Relaxed structures from a DFT study of the reaction SiH2Cl2(g) → SiHCl2* + H* (dissociative adsorption) at two bonded surface atoms (bare Ge and bare Ge) on otherwise H-covered Ge(110)

They can include metastable forms and reference structures, such as a clean host or a free molecule. Learned potentials proposed many of the starting structures, and made any amorphous part.

A slab (Cl2Ge60H24Si), relaxed in r2SCAN+rVV10 with the first 24 atoms held:
87
Lattice="12.0007 0 0 0 11.3144 0 0 0 27.5" pbc="T T F"
H 0 0.889 6
H 4 0.889 6
H 8.001 0.889 6
H 2 3.354 6
H 6 3.354 6
H 10.001 3.354 6
H 0 6.546 6
H 4 6.546 6
H 8.001 6.546 6
H 2 9.011 6
H 6 9.011 6
H 10.001 9.011 6
Ge 0 0 7.257
Ge 4 0 7.257
Ge 8.001 0 7.257
Ge 2 4.243 7.257
Ge 6 4.243 7.257
Ge 10.001 4.243 7.257
Ge 0 5.657 7.257
Ge 4 5.657 7.257
Ge 8.001 5.657 7.257
Ge 2 9.9 7.257
Ge 6 9.9 7.257
Ge 10.001 9.9 7.257
Ge 4.006 1.413 9.236
Ge 7.992 1.41 9.242
Ge 11.998 1.414 9.236
Ge 2 2.816 9.224
Ge 5.999 2.834 9.238
Ge 9.996 2.825 9.237
Ge 0.001 7.079 9.231
Ge 4.003 7.073 9.244
Ge 8.002 7.075 9.236
Ge 2.004 8.486 9.238
Ge 6.002 8.484 9.237
Ge 10.001 8.49 9.238
Ge 0.011 0.006 11.233
Ge 5.997 4.248 11.229
Ge 2.008 4.26 11.194
Ge 9.998 4.251 11.22
Ge -0.001 5.666 11.222
Ge 7.997 5.665 11.229
Ge 2.009 9.899 11.232
Ge 5.992 9.873 11.247
Ge 10.001 9.912 11.228
Ge 4.01 11.312 11.228
Ge 7.99 11.313 11.243
Ge 4.003 5.674 11.254
Ge 0.001 1.436 13.222
Ge 4.038 1.423 13.211
Ge 7.993 1.43 13.226
Ge 2.03 2.824 13.196
Ge 10.002 2.838 13.211
Ge 6.01 2.872 13.242
Ge 7.996 7.063 13.234
Ge 11.994 7.105 13.2
Ge 5.968 8.441 13.246
Ge 2.012 8.489 13.23
Ge 9.978 8.497 13.216
Ge 3.95 6.987 13.332
Ge 2.223 4.598 14.856
Ge 5.938 4.319 15.205
Ge 10.024 4.26 15.181
Ge 0.04 5.637 15.167
Ge 8.006 5.623 15.197
Ge 1.999 9.932 15.2
Ge 6.002 9.904 15.196
Ge 9.993 9.925 15.188
Ge 4.011 11.303 15.181
Ge 7.993 11.307 15.192
Ge 11.994 11.31 15.185
Ge 4.089 5.939 15.672
H 4.039 0.894 16.434
H 11.962 0.898 16.44
H 2.053 2.809 16.408
H 6.074 3.357 16.407
H 10.047 3.358 16.428
H 0.094 6.542 16.411
H 8.045 6.543 16.434
H 10.009 9.033 16.444
H 7.986 0.874 16.455
H 1.997 9.048 16.46
H 5.998 9.041 16.471
Si 2.032 2.575 17.882
H 1.966 1.144 18.216
Cl 0.392 3.532 18.617
Cl 3.728 3.382 18.661

A slab (Cl2Ge60H24Si), relaxed in r2SCAN+rVV10 with the first 24 atoms held:
87
Lattice="12.0007 0 0 0 11.3144 0 0 0 27.5" pbc="T T F"
H 0 0.889 6
H 4 0.889 6
H 8.001 0.889 6
H 2 3.354 6
H 6 3.354 6
H 10.001 3.354 6
H 0 6.546 6
H 4 6.546 6
H 8.001 6.546 6
H 2 9.011 6
H 6 9.011 6
H 10.001 9.011 6
Ge 0 0 7.257
Ge 4 0 7.257
Ge 8.001 0 7.257
Ge 2 4.243 7.257
Ge 6 4.243 7.257
Ge 10.001 4.243 7.257
Ge 0 5.657 7.257
Ge 4 5.657 7.257
Ge 8.001 5.657 7.257
Ge 2 9.9 7.257
Ge 6 9.9 7.257
Ge 10.001 9.9 7.257
Ge 4.006 1.413 9.235
Ge 7.992 1.41 9.242
Ge 11.997 1.414 9.235
Ge 1.999 2.816 9.225
Ge 5.999 2.834 9.239
Ge 9.996 2.826 9.238
Ge 0.001 7.079 9.231
Ge 4.002 7.073 9.242
Ge 8.002 7.074 9.237
Ge 2.004 8.486 9.238
Ge 6.002 8.484 9.237
Ge 10 8.49 9.239
Ge 0.011 0.005 11.231
Ge 5.997 4.247 11.232
Ge 2.008 4.258 11.197
Ge 9.998 4.25 11.222
Ge 0 5.666 11.223
Ge 7.996 5.664 11.23
Ge 2.009 9.9 11.231
Ge 5.992 9.872 11.247
Ge 10.001 9.911 11.229
Ge 4.01 11.311 11.226
Ge 7.99 11.313 11.243
Ge 4.002 5.674 11.251
Ge 0.001 1.434 13.22
Ge 4.038 1.417 13.211
Ge 7.991 1.429 13.229
Ge 2.032 2.82 13.201
Ge 10.002 2.834 13.211
Ge 6.007 2.87 13.246
Ge 7.994 7.058 13.237
Ge 11.996 7.11 13.197
Ge 5.969 8.44 13.247
Ge 2.011 8.499 13.235
Ge 9.974 8.495 13.218
Ge 3.947 6.993 13.322
Ge 2.232 4.602 14.85
Ge 5.931 4.323 15.207
Ge 10.029 4.261 15.178
Ge 0.046 5.638 15.161
Ge 8.005 5.619 15.202
Ge 2 9.94 15.209
Ge 5.997 9.903 15.196
Ge 9.992 9.923 15.187
Ge 4.013 11.309 15.188
Ge 7.99 11.302 15.192
Ge 11.99 11.31 15.182
Ge 4.088 5.954 15.664
H 4.049 0.909 16.426
H 11.939 0.906 16.428
H 6.044 3.369 16.42
H 10.063 3.363 16.43
H 0.098 6.539 16.41
H 8.048 6.54 16.438
H 10.011 9.032 16.444
H 7.984 0.871 16.454
H 2.003 2.757 16.534
H 1.994 9.048 16.464
H 5.999 9.036 16.468
Si 1.634 2.776 17.977
H 0.221 3.141 18.168
Cl 1.981 0.931 18.769
Cl 2.821 4.159 18.885

A slab (Cl2Ge60H24Si), relaxed in r2SCAN+rVV10 with the first 24 atoms held:
87
Lattice="12.0007 0 0 0 11.3144 0 0 0 27.5" pbc="T T F"
H 0 0.889 6
H 4 0.889 6
H 8.001 0.889 6
H 2 3.354 6
H 6 3.354 6
H 10.001 3.354 6
H 0 6.546 6
H 4 6.546 6
H 8.001 6.546 6
H 2 9.011 6
H 6 9.011 6
H 10.001 9.011 6
Ge 0 0 7.257
Ge 4 0 7.257
Ge 8.001 0 7.257
Ge 2 4.243 7.257
Ge 6 4.243 7.257
Ge 10.001 4.243 7.257
Ge 0 5.657 7.257
Ge 4 5.657 7.257
Ge 8.001 5.657 7.257
Ge 2 9.9 7.257
Ge 6 9.9 7.257
Ge 10.001 9.9 7.257
Ge 4.006 1.414 9.236
Ge 7.993 1.412 9.24
Ge 11.997 1.414 9.237
Ge 1.999 2.817 9.23
Ge 5.999 2.832 9.237
Ge 9.996 2.825 9.237
Ge 0.002 7.078 9.229
Ge 4.002 7.072 9.243
Ge 8.002 7.073 9.237
Ge 2.004 8.486 9.236
Ge 6.002 8.484 9.237
Ge 10.001 8.489 9.238
Ge 0.01 0.007 11.234
Ge 4.01 -0.001 11.228
Ge 7.99 0.003 11.239
Ge 5.998 4.241 11.23
Ge 9.998 4.246 11.224
Ge 2.007 4.254 11.212
Ge 4.005 5.667 11.249
Ge 7.996 5.659 11.228
Ge 11.999 5.662 11.218
Ge 2.009 9.904 11.225
Ge 5.994 9.878 11.243
Ge 9.998 9.915 11.223
Ge 4.037 1.412 13.222
Ge 7.993 1.426 13.231
Ge 11.998 1.424 13.234
Ge 2.027 2.809 13.219
Ge 10.003 2.833 13.217
Ge 6.008 2.863 13.244
Ge 7.994 7.057 13.231
Ge 11.989 7.119 13.179
Ge 5.974 8.447 13.239
Ge 2.011 8.494 13.217
Ge 9.969 8.498 13.207
Ge 3.957 7.005 13.304
Ge 2.212 4.606 14.861
Ge 0.032 5.663 15.139
Ge 5.932 4.325 15.196
Ge 10.033 4.265 15.182
Ge 8.007 5.62 15.2
Ge 1.999 9.919 15.194
Ge 5.999 9.898 15.196
Ge 9.991 9.911 15.185
Ge 4.007 11.293 15.194
Ge 7.993 11.296 15.192
Ge 11.991 11.29 15.192
Ge 4.096 5.965 15.619
H 4.021 0.883 16.441
H 11.96 0.864 16.449
H 6.031 3.38 16.418
H 10.084 3.38 16.442
H 8.041 6.542 16.437
H 0.087 6.561 16.391
H 1.997 9.021 16.446
H 10 9.009 16.435
H 7.989 0.865 16.455
H 6.006 9.023 16.464
Cl 1.772 2.975 17.422
H 4.095 4.357 18.428
H 2.006 5.688 18.363
Si 2.642 4.394 18.653
Cl 2.251 3.87 20.583
